Crystal record: AgAsF4 (P4/mmm)

This crystal was built from AgBiF4 (P4/mmm; itself a constructed crystal) by replacing Bi by Sb, then replacing Sb by As.

Structure relaxed by HSE06 in the program VASP. Also run on that structure: RPA@r2SCAN (VASP). Relaxed separately: r2SCAN (VASP).

Computing times, on virtual CPUs of a shared Intel Xeon server
Method | k-points | One run
HSE06 (VASP) | 4×4×3 | 5.3 min on 2 CPUs
r2SCAN (VASP) | 6×6×4 | 92 s on 1 CPU
RS-DDH (VASP) | 4×4×3 | 1.8 min on 4 CPUs
RPA@r2SCAN (VASP) | n/a | 39 min on 16 CPUs
HSE06+BSE (VASP) | 8×8×5 | 8.5 min on 16 CPUs
One run is the wall time to compute the 6-atom cell from scratch, at fixed geometry with those k-points, plus any analysis of its bands, orbitals and charges, which differs between methods. One run of RS-DDH (VASP) leaves out the run for its permittivity. Semilocal runs correct the energies, forces and stresses of HSE06 (VASP) for a coarse k-mesh, and a single run's time leaves them out. The time of a method with +BSE in its name includes its semilocal bands and screening, but not the run whose gap it borrows. The RPA's time for a cell covers about twenty starts of its program, on the primitive cell and several k-meshes, which count as one run.

A machine-learned potential finds that this structure, once disturbed, distorts and gains at least 179 meV per atom. The RPA's numerical error is about 5 meV per atom in a crystal with a clear gap and 15 in one without, or at times three times that, so it doesn't resolve smaller differences. Optical values are for the mean permittivity over polarisations, from direct transitions, broadened by 0.1 eV or more, and lack excitons, local fields and phonons. They have a k-mesh of their own (16×16×10), which can leave them a few per cent off. For HSE06 they come from its own bands, often on a coarser mesh. The onset of absorption is not the band gap. In tests on known crystals, it was typically 23% too low in PBEsol and 8% too low in r2SCAN, but 9% too high with the hybrid HSE06. In tests on transparent crystals, the index at 589 nm was typically 11% too high in PBEsol and 6% too high in r2SCAN, and 3 or 4% off with the hybrid HSE06. The HSE06 k-mesh is coarse, which can put its gap about 0.05 eV off.

The crystal is tetragonal (P4/mmm). Its primitive cell in JSON:
{"lattice_angstrom": [[3.6566, 0.0, 0.0], [0.0, 3.6566, 0.0], [0.0, 0.0, 5.9525]], "species": ["F", "F", "F", "F", "Ag", "As"], "fractional": [[0.0, 0.5, 0.2961], [0.0, 0.5, 0.7039], [0.5, 0.0, 0.2961], [0.5, 0.0, 0.7039], [0.0, 0.0, 0.0], [0.5, 0.5, 0.5]]}

At 0 K, PBEsol in the program GPAW finds it unstable, with imaginary vibration at the zone centre (down to 241i cm⁻¹).

Property | Method and value
Band gap (eV) | HSE06 gives 3.32, r2SCAN gives 1.74
Formation energy (eV/atom) | HSE06 gives −1.549, r2SCAN gives −1.651, RPA@r2SCAN gives −1.527
Volume per atom (Å³) | HSE06 gives 13.27, r2SCAN gives 13.04
Onset of strong absorption (10 per μm), in eV | HSE06 gives 5.64, r2SCAN gives 4.07
Reflectance at 589 nm (%) | HSE06 gives 8.1, r2SCAN gives 11.4
Refractive index at 589 nm | HSE06 gives 1.80, r2SCAN gives 2.02

In HSE06 the gap is indirect. Excitons were added by the Bethe-Salpeter equation (HSE06+BSE, in VASP), on r2SCAN bands moved rigidly to the gap of HSE06. In tests, such excitons' binding energies lay 10 to 90% above those of published calculations. The ions are held still. In a polar crystal their screening weakens the real binding, at times severalfold if it is well under 1 eV. The equation's k-mesh and limited bands can put its refractive index 5% off, or 10% near the absorption edge. HSE06's gap is often 1 to 3 eV too narrow in a wide-gap crystal, and about 1 eV in a thin film, which puts the excitons too low by as much, and an index up to 15% too high. In HSE06+BSE, the lowest direct exciton's binding energy is 0.65 eV and the mean refractive index at 589 nm is 1.98. The binding energy counts from the smallest direct gap, and that exciton is dark or weak.